Relaxed point defects in KRuO3 (Pm-3m)

Each is one defect in a periodic cell, named by the atoms that it adds and removes. Nearby atoms may have rearranged, and its site needn't be the most stable one. Unless it was free, the lattice is the bulk crystal's, which may come from another functional.

One O vacancy (K16O47Ru16), relaxed in r2SCAN:
79
Lattice="7.7609 7.7609 0 7.7609 0 7.7609 -15.5218 -15.5218 -15.5218" pbc="T T T"
Ru -13.493 -13.582 -13.582
Ru -9.694 -9.699 -13.582
O -5.894 -7.745 -13.582
K -11.635 -11.64 -11.64
K -7.761 -11.636 -11.636
O -5.818 -9.697 -11.641
K -7.761 -7.789 -11.613
Ru -9.694 -13.582 -9.699
O -5.818 -11.641 -9.697
O -7.761 -9.701 -9.701
Ru -5.818 -9.701 -9.701
O -5.818 -7.761 -9.706
O -1.943 -7.761 -9.697
O -3.881 -5.821 -9.701
O -1.943 -3.88 -9.697
K -7.761 -11.613 -7.789
O -5.818 -9.706 -7.761
O -1.943 -9.697 -7.761
K -7.761 -7.767 -7.767
K -3.888 -7.762 -7.762
O -1.943 -1.945 -7.761
O -5.894 -13.582 -7.745
O -1.867 -5.821 -7.745
O -3.881 -9.701 -5.821
O -1.867 -7.745 -5.821
O -3.968 -5.821 -5.821
Ru -2.029 -5.821 -5.821
O -1.867 -3.897 -5.821
O 1.867 -3.897 -5.821
Ru -1.933 -1.942 -5.821
O 0 -1.934 -5.821
Ru 1.933 -1.942 -5.821
O 1.93 -0.006 -5.821
O -1.943 -9.697 -3.88
O -1.867 -5.821 -3.897
O 1.867 -5.821 -3.897
K 0 -3.852 -3.852
O -1.943 -1.945 -3.88
O 1.943 -1.945 -3.88
K 0 -0.006 -3.875
K 3.873 -0.001 -3.879
O -1.943 -7.761 -1.945
Ru -1.933 -5.821 -1.942
O 0 -5.821 -1.934
Ru 1.933 -5.821 -1.942
O -1.943 -3.88 -1.945
O 1.943 -3.88 -1.945
O 0 -1.94 -1.94
Ru 1.943 -1.94 -1.94
O 3.88 -1.94 -1.94
Ru 5.817 -1.94 -1.94
O 1.943 0 -1.936
O 3.88 1.94 -1.94
O 1.93 -5.821 -0.006
K 0 -3.875 -0.006
K 3.873 -3.879 -0.001
O 1.943 -1.936 0
K 0 -0.028 -0.028
K 3.887 -0.001 -0.001
O 5.83 1.94 -0.006
K 3.887 3.882 -0.001
O 3.88 -1.94 1.94
O 5.83 -0.006 1.94
O 3.967 1.94 1.94
Ru 5.854 1.94 1.94
O 7.76 1.94 1.94
Ru 9.668 1.94 1.94
O 5.83 3.887 1.94
O 9.691 3.887 1.94
O 7.761 5.815 1.94
Ru 9.694 5.822 1.94
K 3.887 -0.001 3.882
O 5.83 1.94 3.887
O 9.691 1.94 3.887
K 11.634 3.882 3.882
O 7.761 1.94 5.815
Ru 9.694 1.94 5.822
O 11.641 5.821 5.821
Ru 13.578 5.821 5.821
